Relaxed surfaces of V3O7 (P4/nmm)

Miller indices refer to the conventional cell with roughly a = 13.9 Å, c = 3.6 Å. A slab's termination, or an adsorbate's site, needn't be the most stable one. Unless it was free, the lattice is the bulk crystal's, which may come from another functional.

A (110) slab (84 O and 36 V atoms), relaxed in r2SCAN:
120
Lattice="3.6025 0 0 0 19.6057 0 0 0 32.4475" pbc="T T F"
O 2.719 0 7.273
O 0.903 1.973 7.342
O 2.703 4.099 7.314
O 0.9 5.705 7.314
O 2.7 7.83 7.341
O 0.884 9.803 7.272
O 2.7 11.776 7.341
O 0.9 13.901 7.314
O 2.703 15.507 7.314
O 0.903 17.632 7.342
V 0.857 0 7.719
V 0.904 3.613 7.735
V 2.699 6.19 7.734
V 2.747 9.803 7.718
V 2.699 13.415 7.734
V 0.904 15.993 7.735
O 0.878 0 9.345
O 2.726 9.803 9.344
O 0.902 3.667 9.364
O 2.7 6.137 9.364
O 2.7 13.469 9.364
O 0.902 15.939 9.364
O 2.665 0 11.299
V 0.904 3.586 11.342
O 2.702 4.048 11.305
O 0.9 5.755 11.304
V 2.698 6.217 11.341
O 0.939 9.803 11.297
V 2.698 13.388 11.341
O 0.9 13.85 11.304
O 2.702 15.558 11.305
V 0.904 16.02 11.342
V 0.686 0 11.354
O 0.887 1.93 11.355
O 2.716 7.873 11.355
V 2.918 9.803 11.352
O 2.716 11.732 11.355
O 0.887 17.676 11.355
O 0.875 0 13.26
O 0.901 3.775 13.26
O 2.7 6.027 13.26
O 2.731 9.803 13.259
O 2.7 13.579 13.26
O 0.901 15.831 13.26
V 0.903 0 14.924
V 0.9 3.576 14.902
V 2.701 6.226 14.901
V 2.703 9.803 14.923
V 2.701 13.379 14.901
V 0.9 16.029 14.902
O 0.901 1.939 15.084
O 2.701 7.863 15.083
O 2.701 11.742 15.083
O 0.901 17.667 15.084
O 2.701 3.979 15.305
O 0.9 5.823 15.305
O 0.9 13.782 15.305
O 2.701 15.627 15.305
O 2.701 0 15.372
O 0.903 9.803 15.372
O 0.903 0 17.076
O 0.9 3.98 17.143
O 2.701 5.824 17.142
O 2.701 9.803 17.075
O 2.701 13.782 17.142
O 0.9 15.626 17.143
O 2.701 1.939 17.364
O 0.901 7.864 17.363
O 0.901 11.742 17.363
O 2.701 17.666 17.364
V 2.703 0 17.525
V 2.701 3.577 17.546
V 0.9 6.227 17.545
V 0.903 9.803 17.524
V 0.9 13.379 17.545
V 2.701 16.029 17.546
O 2.731 0 19.188
O 2.7 3.776 19.188
O 0.901 6.028 19.187
O 0.875 9.803 19.187
O 0.901 13.578 19.187
O 2.7 15.83 19.188
V 2.918 0 21.095
O 2.716 1.929 21.092
V 2.698 3.586 21.107
O 0.9 4.047 21.143
O 2.702 5.755 21.143
V 0.904 6.217 21.105
O 0.887 7.873 21.092
V 0.686 9.803 21.094
O 2.665 9.803 21.148
O 0.887 11.732 21.092
V 0.904 13.389 21.105
O 2.702 13.85 21.143
O 0.9 15.558 21.143
V 2.698 16.02 21.107
O 2.716 17.676 21.092
O 0.939 0 21.151
O 2.726 0 23.103
O 2.7 3.666 23.084
O 0.902 6.136 23.083
O 0.878 9.803 23.102
O 0.902 13.47 23.083
O 2.7 15.94 23.084
V 2.747 0 24.73
V 2.699 3.613 24.713
V 0.904 6.19 24.712
V 0.857 9.803 24.729
V 0.904 13.416 24.712
V 2.699 15.993 24.713
O 2.7 1.973 25.107
O 0.9 4.098 25.134
O 2.703 5.704 25.133
O 0.903 7.829 25.106
O 0.903 11.776 25.106
O 2.703 13.902 25.133
O 0.9 15.507 25.134
O 2.7 17.633 25.107
O 0.884 0 25.176
O 2.719 9.803 25.175
